Relaxed structures from a DFT study of these cases:
- Ti in place of one Ir atom in the top plane of the stepped Ir(211) surface
- Ti in place of one Ir atom 0.7 Å below the stepped Ir(211) surface
- Ti in place of one Ir atom 2.2 Å below the stepped Ir(211) surface
- Ti in place of one Ir atom 4.6 Å below the stepped Ir(211) surface

They can include metastable forms, forms that only their symmetry keeps from distorting, and reference structures, such as a clean host or a free molecule. Many lattices were held, and may come from another functional. Learned potentials proposed many of the starting structures, and made any amorphous part.

A slab (55 Ir and 1 Ti atoms), relaxed in rev-vdW-DF2 with the first 16 atoms held:
56
Lattice="8.6346 0 0 -1.7269 8.4602 0 0 0 23.7" pbc="T T F"
Ir 4.317 1.762 5.5
Ir 6.044 3.878 5.5
Ir -0.864 5.993 5.5
Ir 0.864 8.108 5.5
Ir 6.908 1.41 6.288
Ir 0 3.525 6.288
Ir 1.727 5.64 6.288
Ir 3.454 7.755 6.288
Ir 0.864 1.058 7.076
Ir 2.59 3.173 7.076
Ir 4.317 5.288 7.076
Ir 6.044 7.403 7.076
Ir 3.454 0.705 7.865
Ir 5.181 2.82 7.865
Ir 6.908 4.935 7.865
Ir 0 7.05 7.865
Ir 6.059 0.333 8.625
Ir 7.79 2.45 8.623
Ir 0.884 4.568 8.623
Ir 2.612 6.687 8.625
Ir 1.737 2.107 9.436
Ir 3.467 4.22 9.432
Ir 5.19 6.338 9.437
Ir -1.715 8.449 9.432
Ir 4.328 1.754 10.207
Ir 6.049 3.872 10.198
Ir -0.857 5.988 10.198
Ir 0.873 8.099 10.207
Ir 6.922 1.412 10.957
Ir 0.009 3.518 10.987
Ir 1.728 5.626 10.958
Ir 3.46 7.75 10.985
Ir 0.864 1.052 11.798
Ir 2.596 3.173 11.798
Ir 4.318 5.291 11.794
Ir 6.041 7.402 11.794
Ir 5.177 2.825 12.539
Ir 6.92 4.925 12.521
Ir -0.005 7.053 12.539
Ir 3.458 0.701 12.553
Ir 7.781 2.447 13.31
Ir 0.886 4.577 13.31
Ir 6.051 0.316 13.39
Ir 2.628 6.699 13.39
Ir 1.741 2.104 14.213
Ir 3.456 4.251 14.195
Ir 5.187 6.341 14.214
Ir 6.888 8.455 14.195
Ir 6.027 3.887 14.848
Ir -0.876 6.008 14.848
Ir 4.307 1.747 14.856
Ir 0.876 8.121 14.856
Ir 6.864 1.517 15.577
Ir -0.064 3.578 15.575
Ir 1.614 5.662 15.577
Ti 3.482 7.731 15.611

A slab (55 Ir and 1 Ti atoms), relaxed in rev-vdW-DF2 with the first 16 atoms held:
56
Lattice="8.6346 0 0 -1.7269 8.4602 0 0 0 23.7" pbc="T T F"
Ir 4.317 1.762 5.5
Ir 6.044 3.878 5.5
Ir -0.864 5.993 5.5
Ir 0.864 8.108 5.5
Ir 6.908 1.41 6.288
Ir 0 3.525 6.288
Ir 1.727 5.64 6.288
Ir 3.454 7.755 6.288
Ir 0.864 1.058 7.076
Ir 2.59 3.173 7.076
Ir 4.317 5.288 7.076
Ir 6.044 7.403 7.076
Ir 3.454 0.705 7.865
Ir 5.181 2.82 7.865
Ir 6.908 4.935 7.865
Ir 0 7.05 7.865
Ir 6.059 0.34 8.628
Ir 7.792 2.447 8.625
Ir 0.886 4.564 8.631
Ir 2.614 6.681 8.625
Ir 1.742 2.103 9.434
Ir 3.468 4.217 9.434
Ir 5.188 6.339 9.428
Ir -1.719 8.454 9.428
Ir 4.324 1.757 10.216
Ir 6.061 3.88 10.181
Ir -0.859 5.989 10.202
Ir 0.865 8.091 10.181
Ir 6.909 1.403 10.985
Ir 0.001 3.519 10.985
Ir 1.733 5.64 10.985
Ir 3.461 7.755 10.985
Ir 0.867 1.054 11.791
Ir 2.598 3.166 11.801
Ir 4.322 5.285 11.791
Ir 6.062 7.388 11.774
Ir 6.898 4.934 12.529
Ir 0 7.06 12.529
Ir 3.464 0.722 12.593
Ir 5.167 2.807 12.592
Ir 6.062 0.338 13.336
Ir 7.772 2.446 13.338
Ir 0.887 4.564 13.333
Ir 2.612 6.701 13.339
Ir 1.732 2.114 14.17
Ir 3.456 4.225 14.17
Ir 5.206 6.328 14.171
Ir -1.705 8.438 14.171
Ti 4.333 1.75 14.929
Ir 6.079 3.886 14.867
Ir -0.864 5.993 14.871
Ir 0.862 8.073 14.867
Ir 6.815 1.461 15.59
Ir -0.048 3.581 15.587
Ir 1.662 5.676 15.587
Ir 3.386 7.836 15.59

A slab (55 Ir and 1 Ti atoms), relaxed in rev-vdW-DF2 with the first 16 atoms held:
56
Lattice="8.6346 0 0 -1.7269 8.4602 0 0 0 23.7" pbc="T T F"
Ir 4.317 1.762 5.5
Ir 6.044 3.878 5.5
Ir -0.864 5.993 5.5
Ir 0.864 8.108 5.5
Ir 6.908 1.41 6.288
Ir 0 3.525 6.288
Ir 1.727 5.64 6.288
Ir 3.454 7.755 6.288
Ir 0.864 1.058 7.076
Ir 2.59 3.173 7.076
Ir 4.317 5.288 7.076
Ir 6.044 7.403 7.076
Ir 3.454 0.705 7.865
Ir 5.181 2.82 7.865
Ir 6.908 4.935 7.865
Ir 0 7.05 7.865
Ir 6.065 0.335 8.629
Ir 7.793 2.452 8.607
Ir 0.883 4.567 8.629
Ir 2.609 6.68 8.607
Ir 1.737 2.102 9.436
Ir 3.469 4.223 9.436
Ir 5.196 6.339 9.436
Ir -1.718 8.447 9.436
Ir 4.334 1.749 10.211
Ir 6.053 3.869 10.207
Ir -0.842 5.975 10.195
Ir 0.873 8.101 10.207
Ir 6.915 1.403 10.99
Ir 0.009 3.517 10.983
Ir 1.737 5.633 10.983
Ir 3.462 7.75 10.99
Ir 0.84 1.053 11.789
Ir 2.596 3.168 11.795
Ir 4.317 5.312 11.789
Ir 6.034 7.411 11.819
Ir 3.464 0.706 12.546
Ir 5.181 2.81 12.546
Ir 6.901 4.94 12.537
Ir -0.006 7.056 12.537
Ir 7.782 2.434 13.329
Ir 0.887 4.563 13.326
Ir 2.625 6.693 13.329
Ti 6.039 0.357 13.388
Ir 1.733 2.092 14.189
Ir 3.478 4.228 14.189
Ir 5.197 6.328 14.186
Ir -1.707 8.447 14.186
Ir -0.862 5.991 14.843
Ir 4.321 1.759 14.875
Ir 6.051 3.843 14.866
Ir 0.899 8.108 14.867
Ir 6.846 1.432 15.56
Ir -0.047 3.576 15.561
Ir 1.668 5.675 15.561
Ir 3.42 7.811 15.56

A slab (55 Ir and 1 Ti atoms), relaxed in rev-vdW-DF2 with the first 16 atoms held:
56
Lattice="8.6346 0 0 -1.7269 8.4602 0 0 0 23.7" pbc="T T F"
Ir 4.317 1.762 5.5
Ir 6.044 3.878 5.5
Ir -0.864 5.993 5.5
Ir 0.864 8.108 5.5
Ir 6.908 1.41 6.288
Ir 0 3.525 6.288
Ir 1.727 5.64 6.288
Ir 3.454 7.755 6.288
Ir 0.864 1.058 7.076
Ir 2.59 3.173 7.076
Ir 4.317 5.288 7.076
Ir 6.044 7.403 7.076
Ir 3.454 0.705 7.865
Ir 5.181 2.82 7.865
Ir 6.908 4.935 7.865
Ir 0 7.05 7.865
Ir 6.06 0.336 8.62
Ir 7.79 2.456 8.62
Ir 0.89 4.578 8.65
Ir 2.601 6.672 8.65
Ir 1.731 2.126 9.43
Ir 3.453 4.231 9.442
Ir 5.171 6.339 9.43
Ir -1.718 8.453 9.44
Ir 4.32 1.757 10.204
Ir 6.05 3.876 10.204
Ir -0.846 5.985 10.209
Ir 0.875 8.092 10.209
Ir 6.912 1.407 10.985
Ir 0.008 3.523 10.981
Ti 1.722 5.644 10.984
Ir 3.458 7.748 10.981
Ir 0.868 1.054 11.798
Ir 2.587 3.186 11.788
Ir 4.304 5.289 11.788
Ir 6.049 7.399 11.798
Ir 3.451 0.69 12.546
Ir 5.173 2.827 12.536
Ir 6.922 4.941 12.546
Ir 0.008 7.044 12.532
Ir 6.068 0.331 13.331
Ir 7.798 2.449 13.331
Ir 0.895 4.577 13.315
Ir 2.602 6.668 13.316
Ir 1.739 2.107 14.2
Ir 3.455 4.229 14.194
Ir 5.191 6.336 14.2
Ir -1.723 8.458 14.228
Ir 4.312 1.766 14.852
Ir 6.04 3.883 14.852
Ir -0.86 5.995 14.87
Ir 0.863 8.104 14.87
Ir 6.84 1.466 15.581
Ir -0.081 3.558 15.586
Ir 1.666 5.69 15.577
Ir 3.406 7.828 15.586
